Relaxed structures from a DFT study of the aqueous cleavage of the Si-N bond of Si(CH2SiH3)(OH)2-NHSiH3 (a cluster model of SiCN) by F⁻; 3 further explicit waters

They can include metastable forms and fragments. Learned potentials proposed many of the starting structures.

The reactants' complex (1 C, 1 F, 17 H, 1 N, 5 O and 3 Si atoms, charge -1, singlet), relaxed in B3LYP-D4 in a continuum of water:
28
pbc="F F F"
O -0.427 1.476 -0.696
Si 0.697 0.41 -0.17
O 0.81 0.3 1.468
C 2.345 0.983 -0.799
Si 2.542 1.118 -2.653
N 0.286 -1.192 -0.726
Si 0.977 -2.666 -0.112
F -2.885 1.231 -0.074
O -1.436 -0.532 2.729
O -2.524 -1.348 0.268
O -2.804 1.863 2.431
H -1.401 1.371 -0.457
H 0.011 -0.02 1.97
H 2.578 1.968 -0.355
H 3.11 0.277 -0.43
H 2.19 -0.162 -3.323
H 3.946 1.448 -3.018
H 1.667 2.181 -3.214
H 0.05 -1.239 -1.721
H 0.598 -3.769 -1.028
H 2.461 -2.614 -0.016
H 0.452 -2.953 1.246
H -1.858 -0.974 1.955
H -1.911 0.332 2.772
H -1.629 -1.407 -0.131
H -2.77 -0.397 0.114
H -2.223 2.633 2.52
H -2.852 1.683 1.447

The products' complex (1 C, 1 F, 17 H, 1 N, 5 O and 3 Si atoms, charge -1, singlet), relaxed in B3LYP-D4 in a continuum of water:
28
pbc="F F F"
O 0.463 -1.403 -0.059
Si 1.377 -0.281 0.591
O 0.611 1.149 0.883
C 2.225 -0.759 2.176
Si 1.105 -1.385 3.538
N -1.141 2.032 -1.082
Si -0.177 2.623 -2.406
F 2.586 0.092 -0.47
O -0.157 -1.432 -2.602
O -2.033 -1.508 0.769
O -2.699 -0.584 -1.796
H -2.131 -0.828 1.451
H -0.041 1.465 0.192
H 2.964 -1.55 1.96
H 2.788 0.11 2.561
H 1.869 -1.634 4.791
H 0.034 -0.403 3.854
H 0.451 -2.662 3.149
H -1.727 1.214 -1.295
H -0.958 3.088 -3.585
H 0.634 3.76 -1.907
H 0.713 1.522 -2.847
H -1.728 2.733 -0.623
H 0.347 -0.728 -3.035
H 0.137 -1.407 -1.634
H -1.06 -1.469 0.501
H -1.85 -0.867 -2.207
H -2.601 -0.889 -0.866

An intermediate (1 C, 1 F, 17 H, 1 N, 5 O and 3 Si atoms, charge -1, singlet), relaxed in B3LYP-D4 in a continuum of water:
28
pbc="F F F"
O -0.753 -1.394 -0.112
Si -0.529 0.192 0.644
O 0.121 -0.543 2.045
C -2.367 0.62 0.708
Si -3.034 1.301 -0.893
N 0.484 0.687 -0.707
Si 1.122 2.274 -0.959
F -0.098 1.778 1.383
O 2.998 -0.896 -0.33
O 1.086 -2.693 -1.626
O 2.162 -2.311 1.931
H -1.301 -1.997 0.408
H 0.368 0.112 2.715
H -2.578 1.357 1.5
H -2.949 -0.29 0.935
H -2.434 2.62 -1.225
H -4.51 1.501 -0.836
H -2.766 0.388 -2.037
H 0.415 0.105 -1.541
H 2.218 2.615 -0.016
H 0.13 3.378 -0.924
H 1.714 2.273 -2.328
H 2.213 -0.309 -0.393
H 2.827 -1.419 0.486
H 1.893 -2.214 -1.356
H 0.384 -2.251 -1.081
H 1.365 -1.72 1.986
H 1.82 -3.163 1.622

An intermediate (1 C, 1 F, 17 H, 1 N, 5 O and 3 Si atoms, charge -1, singlet), relaxed in B3LYP-D4 in a continuum of water:
28
pbc="F F F"
O 0.799 1.633 0.093
Si -0.547 1.136 -0.724
O -0.502 0.919 -2.396
C -2.058 0.634 0.278
Si -2.029 1.247 2.042
N 0.147 -0.815 -0.731
Si -0.686 -1.957 -1.816
F -1.102 2.758 -0.91
O 2.576 0.023 1.096
O 0.86 -1.63 2.113
O 3.132 -0.748 -1.306
H 1.483 0.992 0.484
H -0.825 1.689 -2.885
H -2.22 -0.454 0.319
H -2.953 1.073 -0.197
H -0.928 0.62 2.822
H -3.3 0.916 2.745
H -1.85 2.721 2.12
H 0.178 -1.164 0.241
H -0.005 -1.943 -3.126
H -0.595 -3.316 -1.226
H -2.111 -1.591 -1.95
H 3.226 0.472 1.653
H 1.139 -0.772 -1.019
H 3.027 -0.411 -0.35
H 1.573 -0.971 1.803
H 0.26 -1.104 2.662
H 3.31 0.042 -1.835

A reactant or product on its own (1 C, 11 H, 1 N, 2 O and 3 Si atoms, singlet), relaxed in B3LYP-D4 in a continuum of water:
18
pbc="F F F"
O 1.724 0.617 -0.516
Si 0.727 -0.699 -0.399
O 1.477 -2.098 -0.866
C -0.741 -0.536 -1.515
Si -1.819 0.973 -1.259
N 0.37 -0.731 1.277
Si 0.544 0.531 2.45
H 1.904 0.996 -1.389
H 2.237 -2.396 -0.343
H -1.373 -1.432 -1.381
H -0.397 -0.545 -2.565
H -2.964 0.97 -2.208
H -1.047 2.224 -1.479
H -2.369 1.009 0.122
H -0.027 -1.601 1.632
H 0.018 1.818 1.931
H -0.223 0.139 3.658
H 1.958 0.762 2.85
